Relaxed structures from a DFT study of AlHCl adsorbed on Al/Sc-terminated Al3Sc(111)

They can include metastable forms and reference structures, such as a clean host or a free molecule. Learned potentials proposed many of the starting structures, and made any amorphous part.

A slab (Al49ClHSc16), relaxed in rev-vdW-DF2 with the first 32 atoms held:
67
Lattice="11.5808 0 0 -5.7904 10.0292 0 0 0 25" pbc="T T F"
Sc 0 0 6
Al 2.895 0 6
Sc 5.79 0 6
Al 8.686 0 6
Al -1.448 2.507 6
Al 1.448 2.507 6
Al 4.343 2.507 6
Al 7.238 2.507 6
Sc -2.895 5.015 6
Al 0 5.015 6
Sc 2.895 5.015 6
Al 5.79 5.015 6
Al -4.343 7.522 6
Al -1.448 7.522 6
Al 1.448 7.522 6
Al 4.343 7.522 6
Al 1.448 0.836 8.364
Al 4.343 0.836 8.364
Al 7.238 0.836 8.364
Al 10.133 0.836 8.364
Sc 0 3.343 8.364
Al 2.895 3.343 8.364
Sc 5.79 3.343 8.364
Al 8.686 3.343 8.364
Al -1.448 5.85 8.364
Al 1.448 5.85 8.364
Al 4.343 5.85 8.364
Al 7.238 5.85 8.364
Sc -2.895 8.358 8.364
Al 0 8.358 8.364
Sc 2.895 8.358 8.364
Al 5.79 8.358 8.364
Sc 2.889 1.674 10.722
Sc 8.685 1.674 10.721
Sc -0.006 6.687 10.72
Sc 5.787 6.69 10.72
Al -0.002 1.702 10.767
Al 5.777 1.693 10.758
Al -1.435 4.171 10.761
Al 1.405 4.162 10.774
Al 4.348 4.166 10.755
Al 7.192 4.157 10.793
Al -2.9 6.714 10.766
Al 2.892 6.72 10.768
Al -4.326 9.184 10.761
Al -1.485 9.174 10.772
Al 1.468 9.182 10.764
Al 4.31 9.177 10.772
Sc -0.001 0.003 13.06
Sc 2.885 5.015 13.061
Sc 8.675 5.011 13.096
Sc -0.008 10.024 13.058
Al 7.265 2.422 13.222
Al -1.396 2.518 13.204
Al 4.376 2.536 13.215
Al 0.004 4.984 13.232
Al 5.728 5.078 13.208
Al -1.466 7.545 13.244
Al 4.313 7.539 13.245
Al -4.318 7.566 13.204
Al -2.902 10.009 13.248
Al 2.888 9.99 13.235
Al 1.436 2.513 13.265
Al 1.457 7.536 13.254
H -2.839 5.046 15.137
Al 7.282 4.222 15.238
Cl 6.55 3.798 17.171

A slab (Al49ClHSc16), relaxed in rev-vdW-DF2 with the first 32 atoms held:
67
Lattice="11.5808 0 0 -5.7904 10.0292 0 0 0 25" pbc="T T F"
Sc 0 0 6
Al 2.895 0 6
Sc 5.79 0 6
Al 8.686 0 6
Al -1.448 2.507 6
Al 1.448 2.507 6
Al 4.343 2.507 6
Al 7.238 2.507 6
Sc -2.895 5.015 6
Al 0 5.015 6
Sc 2.895 5.015 6
Al 5.79 5.015 6
Al -4.343 7.522 6
Al -1.448 7.522 6
Al 1.448 7.522 6
Al 4.343 7.522 6
Al 1.448 0.836 8.364
Al 4.343 0.836 8.364
Al 7.238 0.836 8.364
Al 10.133 0.836 8.364
Sc 0 3.343 8.364
Al 2.895 3.343 8.364
Sc 5.79 3.343 8.364
Al 8.686 3.343 8.364
Al -1.448 5.85 8.364
Al 1.448 5.85 8.364
Al 4.343 5.85 8.364
Al 7.238 5.85 8.364
Sc -2.895 8.358 8.364
Al 0 8.358 8.364
Sc 2.895 8.358 8.364
Al 5.79 8.358 8.364
Sc 2.892 1.673 10.721
Sc 8.68 1.674 10.72
Sc -0.005 6.69 10.721
Sc 5.787 6.688 10.719
Al 0.006 1.694 10.756
Al 5.785 1.703 10.769
Al -1.412 4.158 10.794
Al 1.431 4.162 10.756
Al 4.371 4.166 10.764
Al 7.213 4.169 10.768
Al -2.899 6.713 10.768
Al 2.891 6.72 10.766
Al -4.318 9.176 10.764
Al -1.478 9.182 10.769
Al 1.47 9.181 10.769
Al 4.312 9.18 10.766
Sc 5.784 0.004 13.061
Sc -2.888 5.011 13.103
Sc 2.9 5.016 13.055
Sc 5.792 10.024 13.055
Al 10.103 2.431 13.211
Al 1.418 2.525 13.222
Al 4.355 2.527 13.248
Al 7.191 2.509 13.22
Al 5.773 4.985 13.232
Al 0.051 5.079 13.213
Al 1.473 7.544 13.241
Al -4.326 7.552 13.232
Al -1.473 7.562 13.22
Al -2.906 10.008 13.248
Al 2.889 9.996 13.24
Al 4.331 7.529 13.259
H 8.634 5.044 15.143
Al -1.497 4.203 15.238
Cl -0.764 3.771 17.169

A slab (Al49ClHSc16), relaxed in rev-vdW-DF2 with the first 32 atoms held:
67
Lattice="11.5808 0 0 -5.7904 10.0292 0 0 0 25" pbc="T T F"
Sc 0 0 6
Al 2.895 0 6
Sc 5.79 0 6
Al 8.686 0 6
Al -1.448 2.507 6
Al 1.448 2.507 6
Al 4.343 2.507 6
Al 7.238 2.507 6
Sc -2.895 5.015 6
Al 0 5.015 6
Sc 2.895 5.015 6
Al 5.79 5.015 6
Al -4.343 7.522 6
Al -1.448 7.522 6
Al 1.448 7.522 6
Al 4.343 7.522 6
Al 1.448 0.836 8.364
Al 4.343 0.836 8.364
Al 7.238 0.836 8.364
Al 10.133 0.836 8.364
Sc 0 3.343 8.364
Al 2.895 3.343 8.364
Sc 5.79 3.343 8.364
Al 8.686 3.343 8.364
Al -1.448 5.85 8.364
Al 1.448 5.85 8.364
Al 4.343 5.85 8.364
Al 7.238 5.85 8.364
Sc -2.895 8.358 8.364
Al 0 8.358 8.364
Sc 2.895 8.358 8.364
Al 5.79 8.358 8.364
Sc 2.888 1.675 10.714
Sc 8.687 1.672 10.715
Sc -0.004 6.689 10.709
Sc 5.785 6.695 10.715
Al -0.002 1.71 10.768
Al 5.788 1.706 10.812
Al -1.426 4.17 10.757
Al 1.416 4.168 10.762
Al 4.364 4.18 10.761
Al 7.208 4.178 10.761
Al -2.896 6.732 10.77
Al 2.888 6.734 10.775
Al -4.321 9.182 10.761
Al -1.456 9.189 10.786
Al 1.444 9.192 10.782
Al 4.309 9.179 10.767
Sc -2.892 5.021 13.06
Sc 2.889 5.02 13.066
Sc 5.786 10.026 13.057
Sc 5.787 0.022 13.248
Al -1.404 2.539 13.221
Al 1.407 2.526 13.236
Al 4.227 2.515 13.168
Al 7.362 2.51 13.183
Al -0.008 5.002 13.248
Al 5.784 4.985 13.204
Al -4.331 7.531 13.248
Al -1.484 7.512 13.21
Al 1.481 7.52 13.204
Al -2.942 9.976 13.172
Al 2.93 9.97 13.173
Al 4.332 7.525 13.263
Al 5.78 2.168 15.268
Cl -0.005 10.005 15.871
H 5.783 3.082 16.562

A slab (Al49ClHSc16), relaxed in rev-vdW-DF2 with the first 32 atoms held:
67
Lattice="11.5808 0 0 -5.7904 10.0292 0 0 0 25" pbc="T T F"
Sc 0 0 6
Al 2.895 0 6
Sc 5.79 0 6
Al 8.686 0 6
Al -1.448 2.507 6
Al 1.448 2.507 6
Al 4.343 2.507 6
Al 7.238 2.507 6
Sc -2.895 5.015 6
Al 0 5.015 6
Sc 2.895 5.015 6
Al 5.79 5.015 6
Al -4.343 7.522 6
Al -1.448 7.522 6
Al 1.448 7.522 6
Al 4.343 7.522 6
Al 1.448 0.836 8.364
Al 4.343 0.836 8.364
Al 7.238 0.836 8.364
Al 10.133 0.836 8.364
Sc 0 3.343 8.364
Al 2.895 3.343 8.364
Sc 5.79 3.343 8.364
Al 8.686 3.343 8.364
Al -1.448 5.85 8.364
Al 1.448 5.85 8.364
Al 4.343 5.85 8.364
Al 7.238 5.85 8.364
Sc -2.895 8.358 8.364
Al 0 8.358 8.364
Sc 2.895 8.358 8.364
Al 5.79 8.358 8.364
Sc 2.892 1.678 10.719
Sc 8.682 1.679 10.72
Al -2.91 6.708 10.75
Sc -0.002 6.696 10.726
Al 2.905 6.705 10.746
Sc 5.786 6.685 10.719
Al -0.002 1.713 10.77
Al 5.787 1.692 10.766
Al -1.425 4.173 10.767
Al 1.417 4.17 10.769
Al 4.364 4.164 10.764
Al 7.206 4.162 10.772
Al -4.326 9.184 10.762
Al -1.485 9.179 10.783
Al 1.475 9.182 10.78
Al 4.312 9.18 10.77
Sc -0.003 0.007 13.057
Sc 2.897 5.018 13.061
Sc 8.68 5.018 13.061
Sc -0.001 10.028 13.104
Al 4.362 2.543 13.222
Al 7.224 2.534 13.24
Al -0.005 5.02 13.227
Al 5.783 4.993 13.246
Al -4.336 7.545 13.228
Al -1.524 7.514 13.204
Al 1.526 7.521 13.189
Al 4.341 7.534 13.24
Al -2.929 10.025 13.227
Al 2.914 10.026 13.237
Al -1.427 2.536 13.259
Al 1.426 2.527 13.264
H 5.791 0.074 15.146
Al 0.02 8.429 15.257
Cl 0.037 7.617 17.203

A slab (Al49ClHSc16), relaxed in rev-vdW-DF2 with the first 32 atoms held:
67
Lattice="11.5808 0 0 -5.7904 10.0292 0 0 0 25" pbc="T T F"
Sc 0 0 6
Al 2.895 0 6
Sc 5.79 0 6
Al 8.686 0 6
Al -1.448 2.507 6
Al 1.448 2.507 6
Al 4.343 2.507 6
Al 7.238 2.507 6
Sc -2.895 5.015 6
Al 0 5.015 6
Sc 2.895 5.015 6
Al 5.79 5.015 6
Al -4.343 7.522 6
Al -1.448 7.522 6
Al 1.448 7.522 6
Al 4.343 7.522 6
Al 1.448 0.836 8.364
Al 4.343 0.836 8.364
Al 7.238 0.836 8.364
Al 10.133 0.836 8.364
Sc 0 3.343 8.364
Al 2.895 3.343 8.364
Sc 5.79 3.343 8.364
Al 8.686 3.343 8.364
Al -1.448 5.85 8.364
Al 1.448 5.85 8.364
Al 4.343 5.85 8.364
Al 7.238 5.85 8.364
Sc -2.895 8.358 8.364
Al 0 8.358 8.364
Sc 2.895 8.358 8.364
Al 5.79 8.358 8.364
Al 0.027 1.664 10.735
Sc 2.907 1.663 10.708
Al 5.766 1.664 10.723
Al -1.441 4.203 10.738
Sc -0.005 6.694 10.705
Sc 5.782 6.692 10.703
Al 1.44 9.183 10.747
Sc 8.687 1.685 10.755
Al 1.407 4.154 10.785
Al 4.371 4.162 10.773
Al 7.211 4.181 10.779
Al -2.908 6.695 10.803
Al 2.887 6.728 10.777
Al -4.333 9.183 10.795
Al -1.488 9.167 10.776
Al 4.327 9.183 10.774
Al -1.172 2.616 13.012
Sc 11.542 0.022 13.14
Al 7.077 2.499 13.11
Sc 8.683 4.927 13.146
Sc 2.896 5.018 13.05
Al 2.831 9.883 13.145
Sc -0.018 10.017 13.079
Al 5.748 5.028 13.223
Al 1.535 2.507 13.275
Al 4.34 2.524 13.256
Al 0.026 5.049 13.269
Al -4.337 7.514 13.254
Al -1.481 7.511 13.257
Al 1.435 7.502 13.258
Al 4.33 7.502 13.259
Al -2.919 9.986 13.253
H 8.131 3.162 14.432
Al 9 1.617 15.001
Cl 9.01 1.779 17.119
